Relaxed structures: P4/mbm Nb3B2(100) on C2/c Y2SiO5(10-1)

4 cells of Nb3B2(100) on 1 of Y2SiO5(10-1), with [001] along [010]; the film is strained by +1.9% and +0.8% in the plane and −0.5% along its normal. The learned potential PET-MAD placed the film on the substrate, for up to three pairs of terminations. DFT then relaxed up to 6 Å on each side of the interface, with the rest of the substrate held and the rest of the film rigid, and the same atoms of each slab alone.

The interface (32 B, 48 Nb, 80 O, 16 Si and 32 Y atoms), relaxed in r2SCAN+rVV10:
208
Lattice="6.704 0 0 0 12.4875 0 0 0 46.08" pbc="T T F"
O 2.984 3.178 6.936
O 0.395 9.418 6.911
O 1.784 0.654 7.073
O 1.585 6.897 7.076
Y 1.71 4.808 7.636
Y 1.655 11.051 7.63
Si 2.59 1.858 7.786
Si 0.768 8.102 7.774
O 6.327 4.35 7.866
O 3.739 10.589 7.867
O 3.911 1.316 8.623
Y 5.967 2.315 8.58
O 6.143 7.563 8.601
Y 4.083 8.552 8.582
O 1.522 2.506 8.9
O 1.824 8.751 8.901
O 6.327 0.091 9.268
O 3.731 6.327 9.268
Y 5.83 5.545 9.671
Y 4.233 11.784 9.676
O 1.383 5.298 9.848
O 1.971 11.54 9.845
O 5.968 3.351 10.462
Si 2.751 5.924 10.508
O 4.085 9.591 10.463
Si 0.605 12.168 10.505
Y 1.646 3.095 11.039
Y 1.706 9.342 11.038
O 3.372 4.613 11.243
O 6.68 10.858 11.235
O 0.918 0.916 11.475
O 2.44 7.162 11.474
O 5.743 5.852 11.992
O 4.314 12.095 11.994
O 3.344 2.121 12.28
O 0.009 8.365 12.28
Y 5.062 3.652 12.47
Y 4.994 9.896 12.47
Si 3.963 0.807 13.022
O 0.649 3.321 12.951
Si 6.093 7.051 13.022
O 2.703 9.565 12.951
Y 0.849 1.166 13.694
Y 2.503 7.409 13.694
O 5.29 1.431 13.766
O 4.766 7.675 13.766
O 2.914 0.32 14.168
O 0.438 6.564 14.168
O 2.914 5.276 14.368
O 0.438 11.52 14.368
O 5.29 4.165 14.771
Y 0.849 4.43 14.843
O 4.766 10.408 14.771
Y 2.503 10.674 14.843
Si 3.963 4.789 15.515
Si 6.093 11.032 15.515
O 0.649 2.274 15.586
O 2.703 8.518 15.586
Y 5.062 1.943 16.066
Y 4.994 8.187 16.066
O 3.344 3.474 16.257
O 0.009 9.718 16.257
O 4.334 6.005 16.508
O 5.722 12.249 16.508
O 0.982 4.715 17.095
O 2.37 10.959 17.095
O 3.361 1.002 17.346
O 6.695 7.246 17.346
Y 1.642 2.533 17.537
Y 1.71 8.777 17.537
O 6.055 2.202 18.017
O 4.001 8.446 18.017
Si 0.611 5.932 18.088
Si 2.741 12.175 18.088
Y 5.855 0.046 18.76
O 1.414 0.312 18.832
Y 4.201 6.29 18.76
O 1.938 6.556 18.832
O 6.266 5.444 19.235
O 3.79 11.688 19.235
O 3.79 4.157 19.434
O 6.266 10.4 19.434
O 1.414 3.046 19.837
O 1.938 9.289 19.837
Y 5.855 3.311 19.909
Y 4.201 9.555 19.909
Si 2.741 3.669 20.581
Si 0.611 9.913 20.581
O 6.055 1.155 20.652
O 4.001 7.399 20.652
Y 1.642 0.824 21.132
Y 1.71 7.068 21.132
O 3.378 2.344 21.302
O 6.678 8.588 21.302
O 2.391 4.865 21.624
O 0.962 11.109 21.623
O 5.881 3.542 22.111
O 4.177 9.787 22.112
O 0.056 6.094 22.42
O 3.296 12.337 22.423
Y 5.078 1.338 22.537
Y 4.979 7.582 22.536
Si 6.077 4.781 23.098
Si 3.982 11.025 23.099
O 0.737 1.109 23.176
O 2.617 7.352 23.176
O 4.672 5.388 23.688
O 5.388 11.632 23.688
Y 2.415 5.288 23.935
Y 0.942 11.532 23.934
O 0.27 4.439 24.446
O 3.087 10.682 24.448
O 5.204 2.198 24.52
O 4.856 8.44 24.521
O 2.728 3.199 24.735
O 0.628 9.443 24.732
Y 0.699 2.228 25.121
Y 2.656 8.471 25.122
Si 3.947 2.448 25.498
Si 6.115 8.691 25.497
O 0.105 0.173 25.889
O 3.254 6.417 25.89
O 3.388 0.978 25.962
Y 5.244 5.406 25.984
O 6.677 7.222 25.961
Y 4.819 11.648 25.984
O 4.576 3.406 26.642
O 5.488 9.649 26.642
Nb 0.076 0.699 28.001
Nb 3.286 6.943 28.002
Nb 3.247 0.867 28.105
Nb 0.115 7.111 28.105
B 1.659 5.524 28.63
B 5.061 5.635 28.579
B 1.703 11.768 28.629
B 5.005 11.878 28.579
Nb 5.006 3.048 28.752
Nb 5.06 9.291 28.753
Nb 1.634 2.982 28.923
Nb 1.728 9.226 28.923
B 5.023 0.675 29.74
B 5.043 6.919 29.74
B 1.656 0.615 29.801
B 1.706 6.859 29.801
Nb 6.691 4.983 30.148
Nb 3.375 11.227 30.148
Nb 3.365 4.972 30.161
Nb 6.701 11.216 30.162
Nb 0.003 1.925 30.991
Nb 3.349 1.92 30.997
Nb 0.014 8.163 30.997
Nb 3.359 8.168 30.991
B 1.684 3.641 31.439
B 5.034 3.627 31.409
B 1.678 9.885 31.439
B 5.033 9.871 31.409
Nb 1.686 6.109 32.123
Nb 5.037 6.11 32.111
Nb 1.677 12.353 32.123
Nb 5.03 12.354 32.111
B 1.677 2.331 32.736
B 5.03 2.331 32.727
B 1.686 8.574 32.736
B 5.037 8.574 32.727
Nb 0.005 4.094 33.199
Nb 3.357 4.094 33.199
Nb 0.005 10.337 33.199
Nb 3.357 10.337 33.199
Nb 0.006 0.977 34.082
Nb 3.357 0.977 34.082
Nb 0.006 7.22 34.082
Nb 3.357 7.22 34.082
B 1.681 5.451 34.527
B 5.033 5.451 34.527
B 1.681 11.695 34.527
B 5.033 11.695 34.527
Nb 1.681 2.995 35.166
Nb 5.033 2.995 35.166
Nb 1.681 9.238 35.166
Nb 5.033 9.238 35.166
B 1.679 0.518 35.834
B 5.031 0.518 35.834
B 1.679 6.762 35.834
B 5.031 6.762 35.834
Nb 0.006 5.008 36.279
Nb 3.357 5.008 36.279
Nb 0.006 11.252 36.279
Nb 3.357 11.252 36.279
Nb 0.004 1.896 37.113
Nb 3.356 1.896 37.113
Nb 0.004 8.14 37.113
Nb 3.356 8.14 37.113
B 1.682 3.733 37.516
B 5.034 3.733 37.516
B 1.682 9.977 37.516
B 5.034 9.977 37.516
Nb 1.682 6.116 38.377
Nb 5.034 6.116 38.377
Nb 1.682 12.359 38.377
Nb 5.034 12.359 38.377
B 1.68 2.441 38.697
B 5.032 2.441 38.697
B 1.68 8.685 38.697
B 5.032 8.685 38.697
Nb 0.005 3.94 39.177
Nb 3.357 3.94 39.177
Nb 0.005 10.184 39.177
Nb 3.357 10.184 39.177

The strained slab of P4/mbm Nb3B2(100) alone (32 B and 48 Nb atoms), relaxed in r2SCAN+rVV10:
80
Lattice="6.704 0 0 0 12.4875 0 0 0 25.6" pbc="T T F"
Nb 0.01 0.822 7.274
Nb 3.362 0.822 7.274
Nb 0.01 7.066 7.274
Nb 3.362 7.066 7.274
B 1.686 5.586 7.729
B 5.038 5.586 7.729
B 1.686 11.83 7.729
B 5.038 11.83 7.729
Nb 1.686 3.034 8.061
Nb 5.038 3.034 8.061
Nb 1.686 9.277 8.061
Nb 5.038 9.277 8.061
B 1.686 0.634 8.925
B 5.038 0.634 8.925
B 1.686 6.878 8.925
B 5.038 6.878 8.925
Nb 0.01 4.949 9.309
Nb 3.362 4.949 9.309
Nb 0.01 11.193 9.309
Nb 3.362 11.193 9.309
Nb 0.01 1.875 10.162
Nb 3.362 1.875 10.162
Nb 0.01 8.119 10.162
Nb 3.362 8.119 10.162
B 1.686 3.595 10.582
B 5.038 3.595 10.582
B 1.686 9.838 10.582
B 5.038 9.838 10.582
Nb 1.686 6.074 11.268
Nb 5.038 6.074 11.268
Nb 1.686 12.318 11.268
Nb 5.038 12.318 11.268
B 1.686 2.294 11.9
B 5.038 2.294 11.9
B 1.686 8.538 11.9
B 5.038 8.538 11.9
Nb 0.01 4.059 12.361
Nb 3.362 4.059 12.361
Nb 0.01 10.303 12.361
Nb 3.362 10.303 12.361
Nb 0.01 0.942 13.244
Nb 3.362 0.942 13.244
Nb 0.01 7.186 13.244
Nb 3.362 7.186 13.244
B 1.686 5.416 13.688
B 5.037 5.416 13.688
B 1.686 11.66 13.688
B 5.037 11.66 13.688
Nb 1.686 2.96 14.327
Nb 5.038 2.96 14.327
Nb 1.686 9.204 14.327
Nb 5.038 9.204 14.327
B 1.684 0.484 14.996
B 5.036 0.484 14.996
B 1.684 6.728 14.996
B 5.036 6.728 14.996
Nb 0.01 4.974 15.441
Nb 3.362 4.974 15.441
Nb 0.01 11.217 15.441
Nb 3.362 11.217 15.441
Nb 0.009 1.861 16.275
Nb 3.361 1.861 16.275
Nb 0.009 8.105 16.275
Nb 3.361 8.105 16.275
B 1.687 3.699 16.678
B 5.038 3.699 16.678
B 1.687 9.943 16.678
B 5.038 9.943 16.678
Nb 1.687 6.081 17.539
Nb 5.039 6.081 17.539
Nb 1.687 12.325 17.539
Nb 5.039 12.325 17.539
B 1.685 2.406 17.859
B 5.037 2.406 17.859
B 1.685 8.65 17.859
B 5.037 8.65 17.859
Nb 0.01 3.906 18.338
Nb 3.362 3.906 18.338
Nb 0.01 10.149 18.338
Nb 3.362 10.149 18.338

The interface (32 B, 48 Nb, 80 O, 16 Si and 32 Y atoms), relaxed in r2SCAN+rVV10:
208
Lattice="6.704 0 0 0 12.4875 0 0 0 46.08" pbc="T T F"
O 3.948 6.205 6.991
O 6.107 12.444 6.993
O 1.373 5.324 7.429
O 1.976 11.562 7.427
Y 5.904 5.537 7.577
Y 4.15 11.778 7.573
Si 2.784 5.902 8.059
Si 0.568 12.144 8.06
O 6 3.556 8.183
O 4.055 9.799 8.184
Y 1.461 3.179 8.691
Y 1.892 9.421 8.691
O 0.897 0.965 8.998
O 3.217 4.616 8.999
O 2.464 7.208 9.001
O 0.14 10.86 9.006
O 5.678 5.846 9.716
O 4.377 12.091 9.712
O 3.307 2.072 9.832
O 0.044 8.314 9.833
Y 4.96 3.655 10.111
Y 5.098 9.901 10.111
O 0.611 3.321 10.622
O 2.741 9.565 10.622
Si 3.933 0.823 10.663
Si 6.122 7.066 10.667
Y 0.798 1.146 11.288
Y 2.554 7.391 11.29
O 5.234 1.468 11.423
O 4.821 7.712 11.425
O 2.868 0.327 11.782
O 0.482 6.572 11.789
O 2.921 5.271 12.024
O 0.429 11.515 12.024
O 5.29 4.165 12.427
O 4.766 10.408 12.427
Y 0.849 4.43 12.499
Y 2.503 10.674 12.499
O 0.649 2.274 13.242
Si 3.963 4.789 13.171
O 2.703 8.518 13.242
Si 6.093 11.032 13.171
Y 5.062 1.943 13.722
Y 4.994 8.187 13.722
O 3.344 3.474 13.913
O 0.009 9.718 13.913
O 4.334 6.005 14.164
O 5.722 12.249 14.164
O 0.982 4.715 14.751
O 2.37 10.959 14.751
O 3.361 1.002 15.002
O 6.695 7.246 15.002
Y 1.642 2.533 15.193
Y 1.71 8.777 15.193
O 6.055 2.202 15.673
Si 0.611 5.932 15.744
O 4.001 8.446 15.673
Si 2.741 12.175 15.744
Y 5.855 0.046 16.416
Y 4.201 6.29 16.416
O 1.414 0.312 16.488
O 1.938 6.556 16.488
O 6.266 5.444 16.891
O 3.79 11.688 16.891
O 3.79 4.157 17.091
O 6.266 10.4 17.091
O 1.414 3.046 17.493
O 1.938 9.289 17.493
Y 5.855 3.311 17.566
Y 4.201 9.555 17.566
Si 2.741 3.669 18.237
Si 0.611 9.913 18.237
O 6.055 1.155 18.308
O 4.001 7.399 18.308
Y 1.642 0.824 18.789
Y 1.71 7.068 18.789
O 3.361 2.355 18.98
O 6.695 8.599 18.98
O 2.37 4.886 19.23
O 0.982 11.13 19.23
O 5.722 3.596 19.817
O 4.334 9.84 19.817
O 0.009 6.127 20.068
O 3.344 12.37 20.068
Y 5.062 1.414 20.259
Y 4.994 7.658 20.259
O 0.649 1.083 20.739
O 2.703 7.327 20.739
Si 6.093 4.812 20.811
Si 3.963 11.056 20.811
Y 2.548 5.144 21.468
Y 0.795 11.38 21.469
O 4.799 5.411 21.626
O 5.252 11.668 21.624
O 2.83 10.52 21.846
O 0.517 4.279 21.851
O 2.921 2.889 22.11
O 0.427 9.07 22.062
O 5.299 1.911 22.606
Y 0.832 2.216 22.616
O 4.749 8.125 22.6
Y 2.519 8.456 22.607
O 0.715 0.079 23.335
Si 3.978 2.568 23.295
O 2.638 6.325 23.341
Si 6.077 8.784 23.259
Y 5.232 12.232 24.037
Y 4.833 5.966 24.051
O 5.911 10.127 24.106
O 4.152 3.856 24.225
O 3.498 1.409 24.361
O 6.54 7.679 24.392
O 0.033 4.954 24.649
O 3.357 11.183 24.624
O 0.854 2.429 24.976
O 2.39 8.737 24.97
Y 1.736 0.192 25.255
Y 1.645 6.455 25.26
Si 0.223 3.738 25.721
Si 3.166 9.977 25.704
O 3.681 5.949 25.941
O 6.437 11.975 25.942
Y 6.655 9.511 26.204
Y 3.476 3.059 26.36
O 5.604 3.597 26.633
O 4.497 9.73 26.568
O 1.423 4.422 26.657
O 2.033 10.711 26.682
Nb 3.487 6.147 27.943
Nb 6.543 12.375 27.947
Nb 0.003 6.02 28.06
Nb 3.291 12.271 28.061
B 1.648 1.389 28.311
B 1.669 7.614 28.31
B 4.921 1.367 28.455
B 5.083 7.592 28.501
Nb 5.085 3.909 28.84
Nb 4.952 10.149 28.806
Nb 1.688 3.939 28.872
Nb 1.637 10.187 28.868
B 1.603 0.13 29.628
B 1.698 6.37 29.63
B 4.967 0.105 29.688
B 5.045 6.331 29.711
Nb 3.315 2.007 30.021
Nb 3.334 8.228 30.049
Nb 6.703 8.239 30.015
Nb 6.684 1.984 30.053
Nb 0.009 5.075 30.898
Nb 3.347 5.06 30.916
Nb 3.302 11.32 30.891
Nb 6.667 11.303 30.905
B 1.665 3.332 31.338
B 5.012 3.339 31.339
B 1.645 9.577 31.335
B 5.003 9.584 31.331
Nb 1.646 0.862 32.011
Nb 4.997 0.863 32.02
Nb 1.665 7.107 32.014
Nb 5.019 7.109 32.025
B 1.663 4.644 32.65
B 5.015 4.64 32.649
B 1.647 10.888 32.644
B 5 10.883 32.642
Nb 3.331 2.879 33.104
Nb 6.683 2.879 33.104
Nb 3.331 9.123 33.104
Nb 6.683 9.123 33.104
Nb 3.332 5.996 33.987
Nb 6.684 5.996 33.987
Nb 3.332 12.239 33.987
Nb 6.684 12.239 33.987
B 1.655 1.521 34.432
B 5.007 1.521 34.432
B 1.655 7.765 34.432
B 5.007 7.765 34.432
Nb 1.655 3.978 35.071
Nb 5.007 3.978 35.071
Nb 1.655 10.221 35.071
Nb 5.007 10.221 35.071
B 1.653 0.21 35.74
B 5.005 0.21 35.74
B 1.653 6.454 35.74
B 5.005 6.454 35.74
Nb 3.332 1.964 36.185
Nb 6.684 1.964 36.185
Nb 3.332 8.208 36.185
Nb 6.684 8.208 36.185
Nb 3.33 5.076 37.018
Nb 6.682 5.076 37.018
Nb 3.33 11.32 37.018
Nb 6.682 11.32 37.018
B 1.656 3.239 37.422
B 5.008 3.239 37.422
B 1.656 9.483 37.422
B 5.008 9.483 37.422
Nb 1.656 0.857 38.283
Nb 5.008 0.857 38.283
Nb 1.656 7.1 38.283
Nb 5.008 7.1 38.283
B 1.654 4.532 38.602
B 5.006 4.532 38.602
B 1.654 10.775 38.602
B 5.006 10.775 38.602
Nb 3.331 3.032 39.082
Nb 6.683 3.032 39.082
Nb 3.331 9.276 39.082
Nb 6.683 9.276 39.082

The interface (32 B, 48 Nb, 80 O, 16 Si and 32 Y atoms), relaxed in r2SCAN+rVV10:
208
Lattice="6.704 0 0 0 12.4875 0 0 0 46.08" pbc="T T F"
O 2.984 3.178 6.91
O 0.395 9.418 6.885
O 1.784 0.654 7.047
O 1.585 6.897 7.05
Y 1.71 4.808 7.61
Y 1.655 11.051 7.604
Si 0.768 8.102 7.749
Si 2.59 1.858 7.76
O 6.327 4.35 7.84
O 3.739 10.589 7.841
O 3.911 1.316 8.598
Y 5.967 2.315 8.554
O 6.143 7.563 8.576
Y 4.083 8.552 8.556
O 1.522 2.506 8.875
O 1.824 8.751 8.876
O 6.327 0.091 9.242
O 3.731 6.327 9.242
Y 5.83 5.545 9.646
Y 4.233 11.784 9.65
O 1.383 5.298 9.823
O 1.971 11.54 9.819
O 5.968 3.351 10.436
O 4.085 9.591 10.438
Si 2.751 5.924 10.483
Si 0.605 12.168 10.479
Y 1.646 3.095 11.013
Y 1.706 9.342 11.012
O 3.372 4.613 11.217
O 6.68 10.858 11.21
O 0.918 0.916 11.449
O 2.44 7.162 11.449
O 5.743 5.852 11.967
O 4.314 12.095 11.969
O 3.344 2.121 12.254
O 0.009 8.365 12.254
Y 5.062 3.652 12.445
Y 4.994 9.896 12.445
O 0.649 3.321 12.925
O 2.703 9.565 12.925
Si 3.963 0.807 12.996
Si 6.093 7.051 12.996
Y 0.849 1.166 13.668
O 5.29 1.431 13.74
Y 2.503 7.409 13.668
O 4.766 7.675 13.74
O 2.914 0.32 14.143
O 0.438 6.564 14.143
O 2.914 5.276 14.343
O 0.438 11.52 14.343
O 5.29 4.165 14.745
O 4.766 10.408 14.745
Y 0.849 4.43 14.817
Y 2.503 10.674 14.817
Si 3.963 4.789 15.489
Si 6.093 11.032 15.489
O 0.649 2.274 15.56
O 2.703 8.518 15.56
Y 5.062 1.943 16.041
Y 4.994 8.187 16.041
O 3.344 3.474 16.232
O 0.009 9.718 16.232
O 4.334 6.005 16.482
O 5.722 12.249 16.482
O 0.982 4.715 17.069
O 2.37 10.959 17.069
O 3.361 1.002 17.32
O 6.695 7.246 17.32
Y 1.642 2.533 17.511
Y 1.71 8.777 17.511
O 6.055 2.202 17.991
O 4.001 8.446 17.991
Si 0.611 5.932 18.063
Si 2.741 12.175 18.063
Y 5.855 0.046 18.734
Y 4.201 6.29 18.734
O 1.414 0.312 18.806
O 1.938 6.556 18.806
O 6.266 5.444 19.209
O 3.79 11.688 19.209
O 3.79 4.157 19.409
O 6.266 10.4 19.409
O 1.414 3.046 19.811
O 1.938 9.289 19.811
Y 5.855 3.311 19.884
Y 4.201 9.555 19.884
O 6.055 1.155 20.627
Si 2.741 3.669 20.555
O 4.001 7.399 20.627
Si 0.611 9.913 20.555
Y 1.642 0.824 21.107
Y 1.71 7.068 21.107
O 3.374 2.349 21.28
O 6.682 8.592 21.28
O 2.401 4.871 21.591
O 0.951 11.114 21.591
O 5.846 3.593 22.098
O 4.21 9.837 22.098
O 0.023 6.123 22.395
O 3.329 12.367 22.395
Y 5.069 1.369 22.521
Y 4.987 7.613 22.521
O 0.7 1.078 23.092
Si 6.113 4.8 23.136
O 2.652 7.322 23.092
Si 3.943 11.044 23.135
O 4.755 5.373 23.849
O 5.301 11.617 23.849
Y 2.521 5.238 23.877
Y 0.831 11.482 23.877
O 0.443 4.394 24.35
O 2.909 10.638 24.35
O 5.347 2.32 24.51
O 2.848 3.097 24.545
O 4.709 8.563 24.51
O 0.504 9.341 24.544
Y 0.818 2.232 24.921
Y 2.534 8.476 24.922
Si 4.016 2.354 25.384
Si 6.041 8.598 25.384
O 0.224 0.196 25.83
O 3.53 0.84 25.761
O 3.128 6.439 25.83
O 6.526 7.083 25.761
Y 5.13 5.277 26.354
Y 4.926 11.521 26.354
O 4.297 3.143 26.778
O 5.76 9.387 26.778
Nb 0.348 0.842 27.772
Nb 3.004 7.086 27.772
Nb 3.222 1.233 27.851
Nb 0.13 7.476 27.852
B 6.628 5.085 28.604
B 3.428 11.329 28.604
B 3.36 5.116 28.765
B 6.696 11.36 28.765
Nb 5.098 3.146 28.921
Nb 4.958 9.39 28.921
Nb 1.644 3.204 28.996
Nb 1.708 9.447 28.997
Nb 5.029 0.132 29.809
Nb 5.027 6.376 29.809
Nb 1.726 0.105 29.904
Nb 1.626 6.348 29.904
B 0.016 1.864 30.221
B 3.336 8.108 30.221
B 3.364 1.872 30.254
B 6.692 8.115 30.254
Nb -0.001 4.287 30.907
Nb 3.377 4.281 30.913
Nb 3.352 10.531 30.907
Nb 6.679 10.525 30.913
B 3.385 0.545 31.603
B 6.7 0.539 31.588
B 3.356 6.783 31.588
B 6.671 6.789 31.603
Nb 5.043 2.308 32.039
Nb 5.013 8.552 32.039
Nb 1.684 2.301 32.052
Nb 1.668 8.545 32.052
Nb 1.675 5.426 32.909
Nb 5.03 5.43 32.893
Nb 1.677 11.67 32.909
Nb 5.026 11.674 32.893
B 0 3.673 33.358
B 3.352 3.673 33.358
B 0 9.917 33.358
B 3.352 9.917 33.358
Nb 0 1.202 34.013
Nb 3.352 1.202 34.013
Nb 0 7.446 34.013
Nb 3.352 7.446 34.013
B 3.351 4.989 34.625
B 6.703 4.989 34.625
B 3.351 11.233 34.625
B 6.703 11.233 34.625
Nb 1.675 3.187 35.111
Nb 5.027 3.187 35.111
Nb 1.675 9.431 35.111
Nb 5.027 9.431 35.111
Nb 1.676 0.109 35.964
Nb 5.027 0.109 35.964
Nb 1.676 6.353 35.964
Nb 5.027 6.353 35.964
B 3.351 1.849 36.462
B 6.703 1.849 36.462
B 3.351 8.093 36.462
B 6.703 8.093 36.462
Nb 0 4.316 37.029
Nb 3.352 4.316 37.029
Nb 0 10.56 37.029
Nb 3.352 10.56 37.029
B 3.35 0.507 37.712
B 6.702 0.507 37.712
B 3.35 6.751 37.712
B 6.702 6.751 37.712
Nb 1.674 2.274 38.221
Nb 5.026 2.274 38.221
Nb 1.674 8.518 38.221
Nb 5.026 8.518 38.221
Nb 1.676 5.31 38.977
Nb 5.028 5.31 38.977
Nb 1.676 11.553 38.977
Nb 5.028 11.553 38.977
B 3.345 3.714 39.209
B 6.697 3.714 39.209
B 3.345 9.958 39.209
B 6.697 9.958 39.209

The strained slab of P4/mbm Nb3B2(100) alone (32 B and 48 Nb atoms), relaxed in r2SCAN+rVV10:
80
Lattice="6.704 0 0 0 12.4875 0 0 0 25.6" pbc="T T F"
Nb 6.702 7.287 7.15
Nb 0.001 1.047 7.151
Nb 3.35 1.045 7.15
Nb 3.351 7.29 7.151
B 3.351 5.071 7.934
B 6.703 5.071 7.935
B 3.351 11.314 7.935
B 6.703 11.314 7.935
Nb 1.676 3.235 8.185
Nb 5.027 3.234 8.185
Nb 1.675 9.479 8.184
Nb 5.027 9.479 8.184
Nb 1.675 0.124 9.064
Nb 5.027 0.124 9.064
Nb 1.675 6.368 9.064
Nb 5.027 6.368 9.064
B 3.351 1.871 9.447
B 6.703 1.871 9.447
B 3.351 8.116 9.447
B 6.703 8.115 9.447
Nb 3.351 4.275 10.151
Nb 6.703 4.275 10.151
Nb 3.351 10.518 10.152
Nb 6.703 10.518 10.152
B 3.351 0.538 10.83
B 6.703 0.538 10.83
B 3.351 6.782 10.83
B 6.703 6.782 10.83
Nb 1.675 2.291 11.266
Nb 5.027 2.291 11.265
Nb 1.675 8.535 11.265
Nb 5.027 8.535 11.266
Nb 1.675 5.426 12.127
Nb 5.027 5.426 12.127
Nb 1.675 11.67 12.127
Nb 5.027 11.67 12.127
B 3.351 3.665 12.588
B 6.703 3.665 12.588
B 3.351 9.909 12.588
B 6.703 9.909 12.588
Nb 0 1.194 13.242
Nb 3.352 1.194 13.242
Nb 0 7.438 13.242
Nb 3.352 7.438 13.242
B 3.35 4.981 13.854
B 6.702 4.981 13.854
B 3.35 11.225 13.854
B 6.702 11.225 13.854
Nb 1.674 3.179 14.341
Nb 5.026 3.179 14.341
Nb 1.674 9.423 14.341
Nb 5.026 9.423 14.341
Nb 1.675 0.101 15.194
Nb 5.027 0.101 15.194
Nb 1.675 6.345 15.194
Nb 5.027 6.345 15.194
B 3.35 1.841 15.692
B 6.702 1.841 15.692
B 3.35 8.085 15.692
B 6.702 8.085 15.692
Nb 0 4.308 16.259
Nb 3.352 4.308 16.259
Nb 0 10.552 16.259
Nb 3.352 10.552 16.259
B 3.349 0.499 16.942
B 6.701 0.499 16.942
B 3.349 6.743 16.942
B 6.701 6.743 16.942
Nb 1.673 2.266 17.451
Nb 5.026 2.266 17.451
Nb 1.673 8.51 17.451
Nb 5.026 8.51 17.451
Nb 1.675 5.302 18.207
Nb 5.027 5.302 18.207
Nb 1.675 11.545 18.207
Nb 5.027 11.545 18.207
B 3.344 3.706 18.439
B 6.696 3.706 18.439
B 3.344 9.95 18.439
B 6.696 9.95 18.439
